Relaxed structures from a DFT study of the aqueous equilibrium [In(H2O)6]³⁺ + C4H2O4²⁻ ⇌ [In(C4H3O4)(OH)(H2O)4]⁺ + H2O; ligand, in any protonation state: maleate

They can include metastable forms and fragments. Learned potentials proposed many of the starting structures.

A dissolved species (4 C, 14 H, 1 In and 10 O atoms, charge +1, singlet), relaxed in B3LYP-D4 in a continuum of water:
29
pbc="F F F"
In 0.488 -0.53 -0.714
O -0.266 -0.293 1.306
C -1.353 -0.602 1.915
O -2.012 -1.645 1.688
C -1.82 0.369 2.939
C -1.397 1.644 2.961
C -0.428 2.25 1.973
O 0.79 2.305 2.29
O -0.92 2.703 0.899
H -2.57 0.014 3.649
H -1.792 2.335 3.714
O -1.016 1.025 -1.119
O -0.691 -2.445 -0.409
O -0.1 -1.194 -2.885
O 2.148 -2.002 -0.74
O 1.797 0.597 -2.26
O 2.021 0.658 0.495
H -1.02 1.705 -0.375
H -0.867 1.515 -1.944
H -1.258 -2.72 -1.148
H -1.293 -2.291 0.386
H 0.177 -2.099 -3.105
H -1.059 -1.172 -3.044
H 2.951 -1.705 -1.204
H 1.914 -2.864 -1.125
H 1.802 1.562 -2.145
H 1.437 0.439 -3.15
H 2.714 1.135 0.012
H 1.624 1.305 1.139

A dissolved species (4 C, 12 H, 1 In and 9 O atoms, charge +1, singlet), relaxed in B3LYP-D4 in a continuum of water:
26
pbc="F F F"
In 1.637 0.251 0.53
O -1.867 1.158 -0.376
C -2.581 0.47 -1.096
O -3.234 0.99 -2.133
C -2.871 -0.977 -0.95
C -2.091 -1.908 -0.375
C -0.751 -1.703 0.263
O 0.094 -0.975 -0.367
O -0.543 -2.264 1.358
H -3.826 -1.289 -1.381
H -2.469 -2.933 -0.316
O 3.012 -0.821 -0.909
O 3.143 1.414 1.286
O -0.106 1.086 1.732
O 1.869 -1.412 2.007
O 0.934 1.65 -1.129
H -0.876 1.145 1.118
H 2.574 -1.162 -1.708
H 2.983 2.341 1.052
H -0.041 1.721 -1.087
H 1.988 -1.116 2.926
H 3.756 -0.279 -1.224
H 1.271 2.558 -1.041
H 0.981 -1.874 1.957
H 0.051 1.985 2.064
H -3.042 1.945 -2.203

A dissolved species (4 C, 14 H, 1 In and 10 O atoms, charge +1, singlet), relaxed in B3LYP-D4 in a continuum of water:
29
pbc="F F F"
In 0.651 0.115 1.336
O -0.848 -0.834 -0.065
C -1.649 -0.247 -0.857
O -1.901 0.98 -0.876
C -2.392 -1.133 -1.817
C -1.955 -1.512 -3.028
C -0.653 -1.091 -3.579
O 0.176 -0.395 -3.004
O -0.454 -1.548 -4.817
H -3.375 -1.47 -1.47
H -2.572 -2.148 -3.664
O 1.718 -0.113 -0.711
O 2.662 1.397 1.322
O 1.584 -1.595 1.972
O -1.357 -0.187 2.536
O -0.235 2.045 0.788
O 0.817 1.062 3.521
H 0.415 -1.246 -5.145
H 1.128 -0.21 -1.492
H 2.314 0.627 -0.908
H 3.419 0.881 1.648
H 2.625 2.181 1.895
H 1.294 -1.803 2.873
H -1.866 -0.945 2.204
H -1.229 -0.344 3.486
H 0.393 2.65 0.358
H -0.933 1.797 0.095
H 0.488 1.975 3.563
H 1.735 1.11 3.835

A dissolved species (4 C, 10 H, 1 In and 8 O atoms, charge +1, singlet), relaxed in B3LYP-D4 in a continuum of water:
23
pbc="F F F"
In -1.487 -0.869 0.443
O -0.955 1.31 -0.053
C -0.05 0.924 -0.848
O 0.095 -0.312 -1.09
C 0.834 1.921 -1.517
C 2.023 2.324 -1.045
C 2.606 1.817 0.217
O 2.079 1.01 0.971
O 3.804 2.343 0.464
H 0.449 2.332 -2.456
H 2.611 3.059 -1.596
O 0.149 -0.721 1.988
O -3.083 -0.975 1.701
O -0.899 -3.007 0.183
O -2.88 -0.96 -1.331
H 4.158 1.986 1.302
H 0.538 -1.578 2.232
H 0.895 -0.153 1.687
H -2.78 -0.871 2.617
H -0.359 -3.178 -0.609
H -1.645 -3.631 0.135
H -2.46 -1.217 -2.17
H -3.644 -1.552 -1.222

A dissolved species with 12 outer waters (4 C, 36 H, 1 In and 21 O atoms, charge +1, singlet), relaxed in B3LYP-D4 in a continuum of water:
62
pbc="F F F"
In 0.712 -0.329 0.608
O -2.919 0.109 -1.273
C -2.679 -0.935 -1.883
O -2.011 -0.978 -3.008
C -3.219 -2.261 -1.443
C -2.66 -3.038 -0.505
C -1.404 -2.662 0.203
O -0.81 -1.621 -0.24
O -1.012 -3.351 1.176
H -4.145 -2.567 -1.942
H -3.129 -3.979 -0.213
O 2.043 -1.001 -1.055
O 2.236 1.003 1.169
O -0.637 0.55 2.145
O 1.259 -2.087 1.81
O -0.259 1.058 -0.865
H -1.601 0.433 1.927
H 1.536 -1.448 -1.805
H 1.803 1.787 1.554
H -1.227 0.956 -0.96
H 1.392 -1.914 2.797
H 2.484 -0.223 -1.443
H -0.048 2.023 -0.803
H 0.477 -2.698 1.718
H -0.455 1.524 2.167
H -1.679 -0.05 -3.324
O -3.188 0.033 1.496
H -3.879 0.656 1.764
H -3.203 0.019 0.511
O 1.853 -0.715 -5.028
H 1.317 -0.624 -5.831
H 1.791 0.161 -4.577
O 0.297 3.081 2.011
H 0.144 3.842 2.59
H 0.371 3.434 1.096
O 0.722 3.561 -0.675
H 1.604 3.226 -0.957
H 0.486 4.272 -1.29
O -1.144 1.239 -3.948
H -0.188 1.403 -3.751
H -1.617 1.999 -3.576
O 3.441 0.34 3.492
H 3.032 0.579 2.614
H 3.559 1.183 3.954
O -0.877 -0.85 5.164
H -1.012 0.103 5.053
H -1.468 -1.266 4.486
O 2.902 1.927 -1.213
H 3.838 2.169 -1.279
H 2.756 1.592 -0.274
O 0.732 -2.171 -3.013
H -0.201 -1.9 -2.952
H 1.083 -1.704 -3.813
O 1.665 -1.565 4.34
H 0.8 -1.221 4.67
H 2.255 -0.787 4.192
O -2.519 -2.06 3.301
H -2.828 -1.378 2.669
H -1.979 -2.656 2.748
O 1.556 1.644 -3.624
H 2.012 1.698 -2.75
H 1.84 2.432 -4.111

A dissolved species with 12 outer waters (4 C, 38 H, 1 In and 22 O atoms, charge +1, singlet), relaxed in B3LYP-D4 in a continuum of water:
65
pbc="F F F"
In -0.214 -0.092 1.037
O -1.555 -1.396 -0.28
C -2.415 -1.009 -1.125
O -2.797 0.172 -1.305
C -3.059 -2.097 -1.94
C -2.615 -2.553 -3.122
C -1.415 -2.015 -3.793
O -0.68 -1.154 -3.293
O -1.204 -2.532 -4.984
H -3.964 -2.53 -1.5
H -3.154 -3.344 -3.648
O 0.879 -0.508 -1.019
O 1.721 1.11 0.956
O 0.567 -1.863 1.831
O -2.299 -0.25 2.11
O -1.215 1.647 0.161
O -0.083 0.802 3.193
H -0.371 -2.161 -5.441
H 0.28 -0.826 -1.724
H 1.348 0.271 -1.407
H 2.502 0.673 1.375
H 1.715 2.058 1.239
H 0.929 -1.689 2.716
H -2.713 -1.157 2.101
H -2.125 -0.036 3.04
H -0.617 2.283 -0.353
H -1.873 1.227 -0.476
H -0.092 1.786 3.291
H 0.742 0.461 3.62
O 2.741 -2.296 0.342
H 2.438 -1.783 -0.429
H 1.932 -2.248 0.929
O 0.863 -1.61 -6.283
H 1.657 -2.157 -6.174
H 1.066 -0.76 -5.828
O -2.599 3.33 1.892
H -2.845 4.119 1.385
H -2.178 2.725 1.238
O -0.35 3.518 3.351
H -0.449 3.966 4.204
H -1.231 3.572 2.893
O 2.074 -0.553 4.107
H 2.473 -0.516 4.989
H 2.816 -0.484 3.463
O -3.371 -2.712 2.019
H -3.794 -2.98 2.848
H -2.547 -3.264 1.953
O 0.364 3.367 -1.018
H 0.847 3.647 -0.21
H 1.006 2.816 -1.524
O 1.562 3.768 1.469
H 0.918 3.828 2.219
H 2.333 4.297 1.721
O 2.009 1.6 -2.357
H 1.706 1.333 -3.26
H 2.971 1.701 -2.409
O 0.885 0.633 -4.655
H 0.262 0.038 -4.169
H 0.323 1.305 -5.071
O 3.767 -0.383 1.959
H 4.704 -0.165 1.849
H 3.566 -1.131 1.335
O -1.005 -3.997 1.724
H -0.754 -4.591 2.447
H -0.386 -3.21 1.799
